Relaxed crystal structures

CuAl3O6 (P-3m1), relaxed in r2SCAN:
{"group": "P-3m1", "cell": {"a": 3.028, "c": 11.597}, "sites": [["Cu", "1a", 0, 0, 0], ["Al", "1b", 0, 0, 0.5], ["Al", "2d", "1/3", "2/3", 0.251], ["O", "2d", "1/3", "2/3", 0.0856], ["O", "2d", "1/3", "2/3", 0.4188], ["O", "2d", "1/3", "2/3", 0.7492]]}

CuAl3O6 (P2/m), relaxed in r2SCAN:
{"group": "P2/m", "cell": {"a": 4.599, "b": 2.89, "c": 8.904, "beta": 90.99}, "sites": [["Cu", "1g", 0.5, 0, 0.5], ["Al", "1a", 0, 0, 0], ["Al", "2n", 0.4703, 0.5, 0.1858], ["O", "2n", 0.7817, 0.5, 0.0784], ["O", "2m", 0.2641, 0, 0.1721], ["O", "2n", 0.6051, 0.5, 0.3812]]}

CuAl3O6 (P-1), relaxed in r2SCAN:
{"group": "P-1", "cell": {"a": 4.723, "b": 4.813, "c": 9.063, "alpha": 87.37, "beta": 102.37, "gamma": 117.63}, "sites": [["Cu", "2i", 0.6585, 0.8195, 0.4823], ["Al", "2i", 0.358, 0.6814, 0.0319], ["Al", "2i", 0.1076, 0.0354, 0.2195], ["Al", "2i", 0.8072, 0.3904, 0.2687], ["O", "2i", 0.4192, 0.3513, 0.1192], ["O", "2i", 0.7305, 0.0537, 0.12], ["O", "2i", 0.0432, 0.6639, 0.1265], ["O", "2i", 0.5105, 0.0838, 0.3682], ["O", "2i", 0.1795, 0.3585, 0.3616], ["O", "2i", 0.8737, 0.7496, 0.3559]]}

CuAl3O6 (Pc), relaxed in r2SCAN:
{"group": "Pc", "cell": {"a": 7.057, "b": 4.806, "c": 5.176, "beta": 95.76}, "sites": [["Cu", "2a", 0.352, 0.7513, 0.296], ["Al", "2a", 0.149, 0.7493, 0.6952], ["Al", "2a", 0.6519, 0.7496, 0.6995], ["Al", "2a", 0.8516, 0.7523, 0.2902], ["O", "2a", 0.2414, 0.0547, 0.4895], ["O", "2a", 0.4054, 0.6102, 0.6549], ["O", "2a", 0.0922, 0.5887, 0.3475], ["O", "2a", 0.7505, 0.4444, 0.4968], ["O", "2a", 0.6078, 0.9096, 0.3505], ["O", "2a", 0.9055, 0.903, 0.6489]]}

GaAl3O6 (Pc), no spin, relaxed in r2SCAN:
{"group": "Pc", "cell": {"a": 7.083, "b": 4.813, "c": 5.174, "beta": 95.64}, "sites": [["Ga", "2a", 0.352, 0.7515, 0.296], ["Al", "2a", 0.1396, 0.7485, 0.7096], ["Al", "2a", 0.6474, 0.7488, 0.7171], ["Al", "2a", 0.8478, 0.7513, 0.3069], ["O", "2a", 0.2347, 0.0553, 0.5032], ["O", "2a", 0.3998, 0.6113, 0.6726], ["O", "2a", 0.086, 0.5896, 0.3629], ["O", "2a", 0.7431, 0.4446, 0.5146], ["O", "2a", 0.6, 0.9085, 0.3628], ["O", "2a", 0.8976, 0.903, 0.6643]]}

GaAl3O6 (R3), no spin, relaxed in r2SCAN:
{"group": "R3", "cell": {"a": 4.816, "c": 13.104}, "sites": [["Ga", "3a", 0, 0, 0.352], ["Al", "3a", 0, 0, 0.1451], ["Al", "3a", 0, 0, 0.6411], ["Al", "3a", 0, 0, 0.8461], ["O", "9b", 0.3092, -0.0038, 0.2417], ["O", "9b", 0.6926, -0.0144, 0.7444]]}

CuAl3O6 (Pc), relaxed in r2SCAN:
{"group": "Pc", "cell": {"a": 28.167, "b": 4.846, "c": 5.107, "beta": 93.64}, "sites": [["Cu", "2a", 0.0852, 0.7519, 0.296], ["Cu", "2a", 0.2111, 0.7912, 0.1625], ["Cu", "2a", 0.3381, 0.7531, 0.2981], ["Cu", "2a", 0.4652, 0.7501, 0.2753], ["Al", "2a", 0.5903, 0.749, 0.2445], ["Al", "2a", 0.7137, 0.7506, 0.2177], ["Al", "2a", 0.8377, 0.753, 0.1884], ["Al", "2a", 0.9609, 0.7503, 0.1751], ["Al", "2a", 0.0328, 0.7517, 0.706], ["Al", "2a", 0.1596, 0.7399, 0.6875], ["Al", "2a", 0.2877, 0.7408, 0.7041], ["Al", "2a", 0.414, 0.7495, 0.6841], ["Al", "2a", 0.5402, 0.7493, 0.6654], ["Al", "2a", 0.6638, 0.7511, 0.6396], ["Al", "2a", 0.7867, 0.7484, 0.6117], ["Al", "2a", 0.9087, 0.747, 0.7159], ["O", "2a", 0.0575, 0.0509, 0.5002], ["O", "2a", 0.2269, 0.1326, 0.2694], ["O", "2a", 0.3103, 0.0531, 0.4998], ["O", "2a", 0.4788, -0.1117, 0.6348], ["O", "2a", 0.5652, 0.0546, 0.4562], ["O", "2a", 0.7267, -0.0971, 0.5735], ["O", "2a", 0.8119, 0.0511, 0.3955], ["O", "2a", 0.9731, 0.1066, 0.3084], ["O", "2a", 0.0966, 0.6127, 0.6544], ["O", "2a", 0.1794, 0.468, 0.4802], ["O", "2a", 0.3516, 0.6103, 0.6553], ["O", "2a", 0.4367, 0.4474, 0.4751], ["O", "2a", 0.604, 0.5976, 0.6024], ["O", "2a", 0.6896, 0.4443, 0.4277], ["O", "2a", 0.8505, 0.6056, 0.5697], ["O", "2a", 0.9354, 0.5471, 0.4459], ["O", "2a", 0.0193, 0.6027, 0.3331], ["O", "2a", 0.1495, 0.9181, 0.3438], ["O", "2a", 0.2736, 0.5988, 0.3536], ["O", "2a", 0.4019, 0.9142, 0.3425], ["O", "2a", 0.5294, 0.5911, 0.3171], ["O", "2a", 0.6513, 0.9019, 0.2823], ["O", "2a", 0.7751, 0.5981, 0.2575], ["O", "2a", 0.8974, 0.8941, 0.0856]]}

CuAl3O6 (P21/c), relaxed in r2SCAN:
{"group": "P2_1/c", "cell": {"a": 28.249, "b": 4.798, "c": 5.172, "beta": 95.72}, "sites": [["Cu", "4e", 0.0392, -0.0004, 0.197], ["Cu", "4e", 0.0913, -0.0012, 0.8083], ["Al", "4e", 0.1671, -0.0011, 0.2099], ["Al", "4e", 0.217, -0.0002, 0.8008], ["Al", "4e", 0.2905, 0.0003, 0.209], ["Al", "4e", 0.3403, 0.0001, 0.7985], ["Al", "4e", 0.4136, -0.0002, 0.2064], ["Al", "4e", 0.4633, -0.0003, 0.796], ["O", "4e", 0.0252, 0.1488, 0.8457], ["O", "4e", 0.0647, 0.6914, 0.0034], ["O", "4e", 0.106, 0.1479, 0.1587], ["O", "4e", 0.1557, 0.84, 0.8616], ["O", "4e", 0.1916, 0.3055, 0.0068], ["O", "4e", 0.2302, 0.8472, 0.1603], ["O", "4e", 0.2776, 0.1532, 0.8507], ["O", "4e", 0.3155, 0.6939, 0.0037], ["O", "4e", 0.353, 0.1532, 0.1565], ["O", "4e", 0.4008, 0.847, 0.8484], ["O", "4e", 0.4384, 0.3062, 0.0012], ["O", "4e", 0.4761, 0.847, 0.1542]]}

CuAl3O6 (Ia-3), relaxed in r2SCAN:
{"group": "Ia-3", "cell": {"a": 8.965}, "sites": [["Cu", "8b", 0.25, 0.25, 0.25], ["Al", "24d", 0.9643, 0, 0.25], ["O", "48e", 0.3946, 0.1525, 0.3852]]}

CuAl3O6 (R32), relaxed in r2SCAN:
{"group": "R32", "cell": {"a": 4.791, "c": 105.257}, "sites": [["Cu", "6c", 0, 0, 0.0126], ["Cu", "6c", 0, 0, 0.6759], ["Cu", "6c", 0, 0, 0.7013], ["Cu", "6c", 0, 0, 0.3642], ["Al", "6c", 0, 0, 0.3894], ["Al", "6c", 0, 0, 0.0516], ["Al", "6c", 0, 0, 0.0767], ["Al", "6c", 0, 0, 0.7387], ["Al", "6c", 0, 0, 0.7639], ["Al", "6c", 0, 0, 0.4259], ["Al", "6c", 0, 0, 0.451], ["Al", "6c", 0, 0, 0.1131], ["Al", "6c", 0, 0, 0.1382], ["Al", "6c", 0, 0, 0.8002], ["Al", "6c", 0, 0, 0.8254], ["Al", "6c", 0, 0, 0.4874], ["O", "9d", 0.6922, 0, 0], ["O", "18f", 0.9735, 0.3338, 0.0218], ["O", "18f", 0.032, 0.6752, 0.0438], ["O", "18f", 0.3064, 0.0004, 0.0641], ["O", "18f", 0.3607, 0.3334, 0.0846], ["O", "18f", 0.6393, 0.6667, 0.1051], ["O", "18f", 0.694, 0, 0.1256], ["O", "18f", 0.9726, 0.3333, 0.1462], ["O", "9e", 0.694, 0, 0.5]]}

Al2O3 (Pna21), no spin, relaxed in r2SCAN:
{"group": "Pna2_1", "cell": {"a": 4.836, "b": 8.312, "c": 8.936}, "sites": [["Al", "4a", 0.8162, 0.16, 0.3071], ["Al", "4a", 0.1862, 0.154, 0.5853], ["Al", "4a", 0.6733, 0.0305, 0.7973], ["Al", "4a", 0.1771, 0.1524, -0.002], ["O", "4a", 0.9795, 0.3242, 0.4262], ["O", "4a", 0.5215, 0.4881, 0.4326], ["O", "4a", 0.6569, 0.999, 0.2026], ["O", "4a", 0.1566, 0.1612, 0.197], ["O", "4a", 0.8434, 0.1686, 0.6715], ["O", "4a", 0.5187, 0.1685, 0.9384]]}

GaAl3O6 (Pna21), no spin, relaxed in r2SCAN:
{"group": "Pna2_1", "cell": {"a": 4.864, "b": 8.439, "c": 9.059}, "sites": [["Al", "4a", 0.8169, 0.1605, 0.3071], ["Al", "4a", 0.191, 0.1537, 0.578], ["Ga", "4a", 0.6719, 0.0402, 0.7924], ["Al", "4a", 0.1667, 0.1528, 1.0014], ["O", "4a", 0.9894, 0.3186, 0.4272], ["O", "4a", 0.5212, 0.4882, 0.4337], ["O", "4a", 0.6662, 1.0005, 0.199], ["O", "4a", 0.1525, 0.1641, 0.1971], ["O", "4a", 0.8549, 0.1762, 0.6666], ["O", "4a", 0.5044, 0.173, 0.941]]}

CuAl3O6 (R-3), relaxed in r2SCAN:
{"group": "R-3", "cell": {"a": 4.79, "c": 105.289}, "sites": [["Cu", "6c", 0, 0, 0.02], ["Cu", "6c", 0, 0, 0.292], ["Cu", "6c", 0, 0, 0.3317], ["Cu", "6c", 0, 0, 0.357], ["Al", "6c", 0, 0, 0.0455], ["Al", "6c", 0, 0, 0.0823], ["Al", "6c", 0, 0, 0.1075], ["Al", "6c", 0, 0, 0.1438], ["Al", "6c", 0, 0, 0.169], ["Al", "6c", 0, 0, 0.2054], ["Al", "6c", 0, 0, 0.2305], ["Al", "6c", 0, 0, 0.267], ["Al", "6c", 0, 0, 0.3952], ["Al", "6c", 0, 0, 0.4203], ["Al", "6c", 0, 0, 0.4567], ["Al", "6c", 0, 0, 0.4818], ["O", "18f", 0, 0.306, 0.1564], ["O", "18f", 0, 0.694, 0.4692], ["O", "18f", 0, 0.306, 0.7821], ["O", "18f", 0, 0.6941, 0.0949], ["O", "18f", 0.0008, 0.3065, 0.4077], ["O", "18f", 0.004, 0.6885, 0.7207], ["O", "18f", 0.0013, 0.6933, 0.3442], ["O", "18f", 0.0007, 0.7003, 0.9672]]}
